Relaxed point defects in Cs4YLa3Se8 (R-3m)

Each is one defect in a periodic cell, named by the atoms that it adds and removes. Nearby atoms may have rearranged, and its site needn't be the most stable one. Unless it was free, the lattice is the bulk crystal's, which may come from another functional.

Y in place of one Se atom (Cs12La9Se23Y4, charge -1, atomic moments summing to 1.4 μB), relaxed in r2SCAN:
48
Lattice="-4.4269 2.5559 8.3752 8.8539 -5.1118 8.3752 13.2808 7.6677 0" pbc="T T T"
Cs 0.049 -0.013 0.041
Se 4.566 2.559 2.571
Se 8.853 2.688 2.587
Se 15.571 6.082 2.612
Se 10.996 6.352 2.594
La 2.515 0.987 4.066
La 6.747 1.26 4.218
La 11.058 1.368 4.165
La 4.375 5.078 4.217
Y 8.832 5.126 4.184
La 13.28 5.154 4.243
Y 0.716 2.983 5.715
Se 4.623 -0.192 5.822
Se 0.054 0.132 5.797
Se 6.708 3.887 5.768
Se 10.985 3.907 5.785
Se 15.603 3.892 5.829
Se 8.871 7.59 5.806
Se 8.945 -0.002 5.853
Cs 2.284 -1.18 8.344
Cs 15.507 -1.223 8.347
Cs 4.393 2.577 8.344
Cs 8.835 2.618 8.347
Cs 6.764 -1.326 8.425
Cs 11.188 -1.28 8.376
Cs 17.704 2.531 8.388
Cs 13.329 2.611 8.373
Cs 11.103 6.329 8.358
Cs 6.638 6.396 8.379
Cs -0.124 2.405 8.817
Se 4.436 -2.554 10.926
Se 11.054 1.333 10.915
Se 6.54 1.361 10.858
Se 8.851 5.165 10.929
Se 2.192 1.205 11.037
Se 15.519 1.215 11.005
Se 13.342 5.195 10.973
Se 9.013 -2.386 11.221
Y 8.749 0.399 12.302
La 11.085 3.922 12.548
La 4.481 -0.019 12.592
La 15.507 3.81 12.566
La 19.869 3.803 12.551
Y 13.382 7.587 12.642
Se 8.859 2.613 14.117
Se 6.82 -1.2 14.15
Se 13.276 2.551 14.164
Se 15.506 6.371 14.216

Y in place of one Se atom (Cs12La9Se23Y4, charge -3), loosely relaxed in r2SCAN:
48
Lattice="-4.4269 2.5559 8.3752 8.8539 -5.1118 8.3752 13.2808 7.6677 0" pbc="T T T"
Se 10.92 6.279 2.501
Se 15.655 6.279 2.511
Se 4.4 2.564 2.597
Se 8.819 2.6 2.58
La 2.058 1.176 4.219
La 6.585 1.243 4.192
La 11.049 1.302 4.181
La 4.392 5.091 4.192
Y 8.877 5.116 4.174
Y 17.682 5.114 4.179
La 13.287 5.251 4.2
La 11.224 8.85 4.206
Se 4.474 -0.136 5.795
Se 8.846 -0.015 5.812
Se 6.678 3.844 5.777
Se 10.92 3.827 5.78
Se 15.622 3.839 5.796
Se 2.132 3.948 5.783
Se 8.813 7.525 5.787
Y 0.01 -0.001 6.099
Cs 4.317 2.491 8.326
Cs 13.278 2.668 8.323
Cs 2.382 -1.376 8.443
Cs 6.644 -1.321 8.378
Cs 11.096 -1.257 8.377
Cs 15.479 -1.245 8.38
Cs 8.814 2.521 8.377
Cs 17.736 2.555 8.382
Cs 6.627 6.336 8.381
Cs 10.9 6.279 8.437
Cs 8.95 10.158 8.397
Cs 0.016 2.735 8.455
Se 8.865 -2.384 10.868
Se 2.165 1.215 10.989
Se 6.683 1.232 10.96
Se 15.54 1.242 10.958
Se 11.006 1.261 10.96
Se 8.827 5.102 10.963
Se 17.755 5.071 10.975
Se 13.301 5.165 10.984
La 4.464 -0.047 12.581
Y 8.85 -0.045 12.552
La 15.542 3.805 12.58
La 11.064 3.875 12.563
Se 8.851 2.505 14.146
Se 6.739 -1.192 14.166
Se 13.28 2.554 14.194
Se 15.464 6.393 14.169

Y in place of one Se atom (Cs12La9Se23Y4, charge +2, atomic moments summing to 0.8 μB), loosely relaxed in r2SCAN:
48
Lattice="-4.4269 2.5559 8.3752 8.8539 -5.1118 8.3752 13.2808 7.6677 0" pbc="T T T"
Se 4.549 2.594 2.555
Se 8.849 2.68 2.6
Se 15.541 6.061 2.622
Se 11.041 6.347 2.614
La 2.528 0.969 3.927
La 6.734 1.29 4.244
La 11.034 1.367 4.185
Y 8.855 5.11 4.185
La 13.269 5.069 4.251
Se 4.523 -0.139 5.79
Se 0.128 0.194 5.826
Y 0.554 3.002 5.754
Se 6.7 3.912 5.762
Se 10.982 3.901 5.785
Se 15.577 3.889 5.83
Se 8.903 7.593 5.758
Se 8.914 -0.004 5.853
Cs 4.39 2.604 8.333
Cs 8.847 2.635 8.341
Cs 6.736 -1.302 8.418
Cs 2.284 -1.242 8.394
Cs 11.143 -1.24 8.39
Cs 17.709 2.527 8.381
Cs 13.32 2.589 8.369
Cs 11.096 6.311 8.358
Cs 6.65 6.391 8.376
Cs 8.887 10.174 8.377
Cs -0.055 2.313 8.87
Se 11.082 1.333 10.911
Se 6.542 1.357 10.859
Se 4.462 -2.533 10.962
Se 15.555 1.228 10.997
Se 8.86 5.147 10.98
Se 13.349 5.205 10.988
Se 2.187 1.206 11.081
Se 9.052 -2.348 11.26
Y 8.773 0.447 12.202
La 13.341 0.039 12.536
La 19.857 3.773 12.49
La 4.433 0.022 12.6
La 15.505 3.83 12.576
La 11.12 3.905 12.564
Y 13.364 7.56 12.664
Se 8.865 2.54 14.086
Se 2.214 -1.278 14.21
Se 6.8 -1.204 14.202
Se 13.296 2.534 14.17
Cs 11.101 1.31 16.719

Y in place of one Se atom (Cs12La9Se23Y4, charge +4, atomic moments summing to 0.4 μB), loosely relaxed in r2SCAN:
48
Lattice="-4.4269 2.5559 8.3752 8.8539 -5.1118 8.3752 13.2808 7.6677 0" pbc="T T T"
Se 4.483 2.565 2.62
Se 8.835 2.669 2.602
Se 15.613 6.146 2.582
Se 11.055 6.321 2.585
La 2.581 0.878 4.009
La 11.027 1.406 4.197
La 13.287 4.991 4.197
Y 8.858 5.093 4.175
La 6.748 1.303 4.275
Y 0.295 2.8 5.63
Se 4.518 -0.144 5.836
Se 8.926 -0.002 5.844
Se 0.102 0.142 5.848
Se 6.701 3.923 5.753
Se 11.002 3.932 5.766
Se 15.582 3.91 5.807
Se 8.895 7.57 5.769
Cs 17.717 2.542 8.348
Cs 4.393 2.623 8.334
Cs 8.874 2.662 8.328
Cs 2.286 -1.299 8.434
Cs 6.741 -1.313 8.418
Cs 11.135 -1.177 8.42
Cs 13.313 2.619 8.369
Cs 11.083 6.293 8.38
Cs 6.658 6.371 8.381
Cs 8.888 10.143 8.356
Cs 0.099 2.419 8.854
Se 6.549 1.392 10.833
Se 4.47 -2.517 10.96
Se 11.049 1.306 10.983
Se 15.601 1.254 10.95
Se 8.873 5.116 10.962
Se 13.342 5.2 11.003
Se 2.186 1.226 11.084
Se 9.138 -2.273 11.353
Y 8.691 0.555 12.202
La 19.712 3.662 12.432
La 13.444 0.091 12.47
La 4.382 0.045 12.588
La 15.499 3.843 12.58
La 11.125 3.907 12.582
Y 13.385 7.532 12.663
Se 8.86 2.508 14.119
Se 2.227 -1.272 14.209
Se 6.818 -1.119 14.221
Se 13.297 2.51 14.162
Cs 11.104 1.313 16.736

Y in place of one Se atom (Cs12La9Se23Y4, charge -2, atomic moments summing to 1.5 μB), relaxed in r2SCAN:
48
Lattice="-4.4269 2.5559 8.3752 8.8539 -5.1118 8.3752 13.2808 7.6677 0" pbc="T T T"
Se 10.948 6.286 2.522
Se 15.623 6.298 2.548
Se 4.436 2.598 2.596
Se 8.826 2.591 2.573
La 2.131 1.216 4.203
La 6.608 1.252 4.186
La 11.05 1.282 4.187
La 4.404 5.101 4.188
Y 8.867 5.097 4.159
La 13.282 5.183 4.203
La 11.138 8.892 4.177
Se 4.482 -0.138 5.764
Se 8.847 -0.023 5.806
Se 6.694 3.849 5.764
Se 10.92 3.828 5.771
Se 15.637 3.836 5.767
Se 2.133 3.943 5.772
Se 8.82 7.512 5.757
Y 13.156 7.713 6.388
Cs 4.338 2.486 8.318
Cs 13.287 2.655 8.319
Cs 8.96 10.156 8.342
Cs 6.638 -1.319 8.375
Cs 11.095 -1.257 8.379
Cs 15.494 -1.246 8.377
Cs 8.82 2.512 8.375
Cs 17.733 2.56 8.377
Cs 6.632 6.334 8.377
Cs 15.685 6.276 8.429
Cs 0.024 2.826 8.493
Cs 10.825 6.212 8.5
Se 8.868 -2.417 10.901
Se 2.171 1.222 10.972
Se 6.689 1.238 10.956
Se 15.544 1.239 10.96
Se 11.016 1.266 10.952
Se 8.814 5.055 10.975
Se 17.729 5.086 10.952
Se 13.299 5.158 10.974
Y 8.863 -0.018 12.537
Y 13.28 7.657 12.533
La 4.455 -0.037 12.561
La 15.533 3.81 12.565
La 11.068 3.854 12.567
Se 6.745 -1.18 14.13
Se 8.855 2.487 14.142
Se 15.46 6.398 14.147
Se 13.292 2.552 14.182

Y in place of one Cs atom (Cs11La9Se24Y4, charge +2), loosely relaxed in r2SCAN:
48
Lattice="-4.4269 2.5559 8.3752 8.8539 -5.1118 8.3752 13.2808 7.6677 0" pbc="T T T"
Se 4.394 2.306 2.336
Se 2.395 -1.197 2.393
Se 8.835 2.626 2.589
Se 11.003 6.366 2.592
Y 8.837 5.125 4.141
La 6.706 1.314 4.237
La 13.189 5.091 4.2
La 11.077 8.926 4.23
La 2.142 1.327 4.349
Se 4.457 -0.097 5.708
Se 8.847 -0.031 5.743
Se 6.678 3.874 5.715
Se 10.979 3.863 5.73
Se 15.559 3.917 5.685
Se 8.829 7.576 5.742
Se 2.168 3.879 5.84
Se 13.29 7.66 5.897
Cs 11.017 -1.206 8.343
Cs 4.508 2.557 8.339
Cs 13.283 2.57 8.34
Cs 17.707 2.567 8.341
Cs 22.036 2.578 8.334
Cs 11.012 6.324 8.322
Cs 15.568 6.307 8.334
Cs 6.62 6.393 8.344
Cs 6.675 -1.289 8.377
Cs 8.852 2.553 8.356
Y -0.063 2.526 9.358
Se 1.946 1.359 10.712
Se 15.54 1.228 10.939
Se 8.845 5.15 10.917
Se 4.472 -2.536 10.956
Se 8.887 -2.487 11.043
Se 6.735 1.201 10.991
Se 11.002 1.215 10.984
Se 13.293 5.226 10.95
La 6.658 3.825 12.519
La 11.059 3.85 12.511
La 15.512 3.833 12.511
La 4.604 -0.081 12.639
Y 8.884 0.004 12.598
La 13.279 0.083 12.567
Y 13.284 7.603 12.588
Se 2.159 -1.188 14.055
Se 8.865 2.495 14.118
Se 13.286 2.573 14.132
Se 6.795 -1.283 14.302
Cs 11.102 1.335 16.704

Y in place of one Cs atom (Cs11La9Se24Y4, charge +1, atomic moments summing to 0.5 μB), relaxed in r2SCAN:
48
Lattice="-4.4269 2.5559 8.3752 8.8539 -5.1118 8.3752 13.2808 7.6677 0" pbc="T T T"
Se 4.336 2.484 2.415
Se 2.437 -1.206 2.469
Se 8.835 2.633 2.571
Se 11.013 6.366 2.583
Y 8.84 5.118 4.142
La -2.215 1.287 4.218
La 6.639 1.274 4.155
La 13.207 5.1 4.181
La 2.137 1.335 4.341
Se 4.44 -0.105 5.736
Se 8.848 -0.002 5.749
Se 6.71 3.872 5.712
Se 11 3.88 5.729
Se 15.553 3.888 5.7
Se 8.829 7.582 5.734
Se 13.284 7.642 5.842
Se 2.14 3.879 5.855
Cs 11.015 -1.247 8.329
Cs 17.716 2.546 8.338
Cs 4.509 2.554 8.325
Cs 8.861 2.559 8.349
Cs 13.266 2.553 8.345
Cs 15.527 6.312 8.318
Cs 6.629 6.402 8.34
Cs 11.05 6.401 8.33
Cs 6.672 -1.287 8.365
Y 0.081 2.583 9.585
Se 2.097 1.194 10.809
Se 4.454 -2.554 10.932
Se 15.537 1.22 10.947
Se 8.852 5.147 10.914
Se 13.278 5.209 10.949
Se 8.871 -2.479 11.025
Se 6.722 1.228 10.959
Se 10.988 1.213 10.974
La 6.639 3.828 12.518
La 11.058 3.821 12.509
La 15.502 3.829 12.508
La 4.495 -0.017 12.555
Y 8.848 0.005 12.581
La 13.271 0.015 12.552
Y 13.296 7.583 12.616
Se 2.161 -1.222 14.1
Se 8.854 2.495 14.114
Se 13.282 2.55 14.12
Se 6.73 -1.234 14.182
Cs 4.439 -2.528 16.706
Cs 11.082 1.329 16.702
